Relaxed point defects in Hf2GaAl (P21/c)

Each is one defect in a periodic cell, named by the atoms that it adds and removes. Nearby atoms may have rearranged, and its site needn't be the most stable one. Unless it was free, the lattice is the bulk crystal's, which may come from another functional.

One Hf vacancy (Al16Ga16Hf31), relaxed in r2SCAN:
63
Lattice="0 -10.883 0 10.8848 0 -0.0093 -8.1728 27.2076 10.1861" pbc="T T T"
Ga 4.763 -6.117 0.802
Al 2.019 -3.406 0.797
Al 7.467 -3.402 0.818
Ga 4.747 -0.676 0.805
Ga 10.209 -0.677 0.816
Al 2.064 2.021 0.797
Al 7.508 2.048 0.813
Ga -0.683 -6.118 0.863
Hf 2.055 -6.122 1.432
Hf 7.461 -6.128 1.428
Hf -0.689 -3.407 1.488
Hf 4.739 -3.394 1.466
Hf 2.036 -0.692 1.492
Hf 7.469 -0.672 1.478
Hf -0.658 2.04 1.466
Hf 4.792 2.04 1.483
Hf -0.682 -0.678 3.612
Hf 4.758 -0.68 3.618
Hf 2.141 1.915 3.599
Hf 7.528 2.107 3.621
Hf 4.762 4.755 3.611
Hf 1.997 7.42 3.613
Hf 7.389 7.601 3.609
Al 1.85 4.638 4.229
Al -3.187 4.876 4.246
Ga 4.817 2.051 4.281
Ga -0.59 2.187 4.262
Ga -0.773 7.366 4.262
Ga 4.7 7.474 4.267
Al 2.029 10.123 4.295
Al -3.389 10.277 4.296
Al 6.095 6.133 5.839
Al 0.599 6.052 5.901
Ga 3.384 8.82 5.919
Ga -2.05 8.899 5.885
Al 0.672 11.526 5.871
Al 6.127 11.594 5.912
Ga -1.998 14.346 5.925
Ga 3.408 14.278 5.857
Hf 3.334 16.972 6.543
Hf 0.649 8.77 6.565
Hf -4.775 8.855 6.565
Hf -2.026 11.642 6.568
Hf 3.401 11.557 6.566
Hf -4.725 14.325 6.551
Hf 0.743 14.196 6.659
Hf -2.125 17.116 6.664
Hf -2.039 14.318 8.704
Hf 3.378 14.27 8.678
Hf -4.753 17.009 8.669
Hf 0.68 17.003 8.705
Hf -2.034 19.748 8.693
Hf 3.41 19.712 8.709
Hf -4.773 22.445 8.721
Hf 0.676 22.467 8.691
Al -4.775 14.295 9.369
Ga -7.471 16.99 9.372
Ga -2.047 17.021 9.408
Al -4.751 19.721 9.376
Al 0.693 19.742 9.375
Ga -7.498 22.431 9.374
Ga -2.053 22.469 9.368
Al 0.675 25.175 9.42

One Ga vacancy (Al16Ga15Hf32), relaxed in r2SCAN:
63
Lattice="0 -10.883 0 10.8848 0 -0.0093 -8.1728 27.2076 10.1861" pbc="T T T"
Ga 10.175 -6.106 0.798
Al 2.068 -3.429 0.801
Al 7.5 -3.388 0.773
Ga 4.772 -0.711 0.802
Ga 10.209 -0.67 0.811
Al 2.027 2.025 0.802
Al 7.452 2.065 0.795
Hf 2 -6.154 1.508
Hf 7.427 -6.086 1.466
Hf 4.804 -3.451 1.468
Hf -0.664 -3.396 1.493
Hf 2.051 -0.69 1.486
Hf 7.481 -0.668 1.488
Hf 4.729 1.981 1.51
Hf -0.69 2.055 1.488
Hf -0.682 -0.674 3.613
Hf 4.76 -0.693 3.606
Hf 2.048 2.036 3.595
Hf 7.473 2.043 3.597
Hf 4.738 4.744 3.572
Hf -0.697 4.768 3.607
Hf 2.053 7.464 3.602
Hf 7.476 7.473 3.578
Ga -0.682 2.049 4.283
Ga 4.764 2.03 4.297
Al -3.418 4.755 4.286
Al 2.028 4.751 4.3
Ga -0.686 7.49 4.286
Ga 4.76 7.477 4.279
Al -3.403 10.196 4.303
Al 2.044 10.19 4.291
Al 0.663 6.137 5.897
Al 6.1 6.125 5.886
Ga -2.052 8.843 5.909
Ga 3.397 8.835 5.902
Al 0.682 11.581 5.884
Al 6.122 11.564 5.907
Ga -2.046 14.29 5.893
Ga 3.4 14.283 5.899
Hf -4.772 8.843 6.641
Hf 0.664 8.86 6.577
Hf -2.03 11.573 6.602
Hf 3.407 11.556 6.584
Hf -4.766 14.286 6.577
Hf 0.676 14.299 6.575
Hf -2.061 17.015 6.584
Hf 3.386 17.001 6.567
Hf -2.03 14.288 8.689
Hf 3.408 14.29 8.696
Hf -4.773 17.024 8.709
Hf 0.668 17.019 8.702
Hf 3.42 19.731 8.71
Hf -2.053 19.76 8.714
Hf -4.732 22.435 8.729
Hf 0.673 22.467 8.685
Al -4.756 14.286 9.373
Al 0.695 14.306 9.373
Ga -7.497 17.004 9.375
Ga -2.05 17.004 9.372
Al 0.678 19.743 9.373
Ga -2.053 22.445 9.405
Ga -7.492 22.452 9.38
Al -4.727 19.757 9.481

One Al vacancy (Al15Ga16Hf32), relaxed in r2SCAN:
63
Lattice="0 -10.883 0 10.8848 0 -0.0093 -8.1728 27.2076 10.1861" pbc="T T T"
Ga 4.757 -6.128 0.808
Ga 10.219 -6.139 0.787
Al 2.022 -3.368 0.815
Al 7.472 -3.413 0.79
Ga 4.742 -0.665 0.792
Ga 10.2 -0.68 0.783
Al 7.513 2.024 0.812
Hf 2.045 -6.124 1.502
Hf 7.478 -6.131 1.485
Hf -0.693 -3.411 1.491
Hf 4.751 -3.406 1.489
Hf 7.47 -0.694 1.489
Hf 2.023 -0.569 1.46
Hf -0.58 2.023 1.466
Hf 4.766 2.045 1.508
Hf -0.697 -0.673 3.592
Hf 4.737 -0.655 3.579
Hf 7.489 2.028 3.616
Hf 2.062 2.054 3.575
Hf -0.665 4.749 3.59
Hf 4.762 4.757 3.59
Hf 2.039 7.482 3.61
Hf 7.487 7.473 3.589
Ga -0.67 2.046 4.278
Ga 4.769 2.047 4.299
Al -3.394 4.756 4.293
Al 2.047 4.763 4.292
Ga -0.686 7.486 4.286
Ga 4.763 7.498 4.28
Al -3.421 10.185 4.304
Al 2.035 10.207 4.271
Al 0.669 6.128 5.889
Al 6.115 6.13 5.877
Ga -2.06 8.842 5.907
Ga 3.39 8.855 5.886
Al 0.68 11.576 5.884
Al 6.115 11.56 5.906
Ga -2.044 14.286 5.899
Ga 3.389 14.288 5.896
Hf -4.787 8.835 6.649
Hf 0.668 8.849 6.571
Hf -2.039 11.569 6.566
Hf 3.397 11.572 6.579
Hf -4.771 14.291 6.581
Hf 0.67 14.288 6.566
Hf -2.051 17.012 6.587
Hf 3.395 17.02 6.599
Hf -2.051 14.288 8.697
Hf 3.397 14.318 8.687
Hf -4.765 16.989 8.689
Hf 0.699 17.013 8.692
Hf -2.097 19.712 8.719
Hf 3.378 19.735 8.685
Hf -4.781 22.402 8.728
Hf 0.676 22.452 8.688
Al -4.766 14.27 9.377
Al 0.672 14.291 9.371
Ga -7.455 17.045 9.401
Ga -2.025 16.999 9.381
Al 0.655 19.736 9.372
Ga -2.05 22.439 9.366
Ga -7.498 22.475 9.381
Al -4.83 19.664 9.484
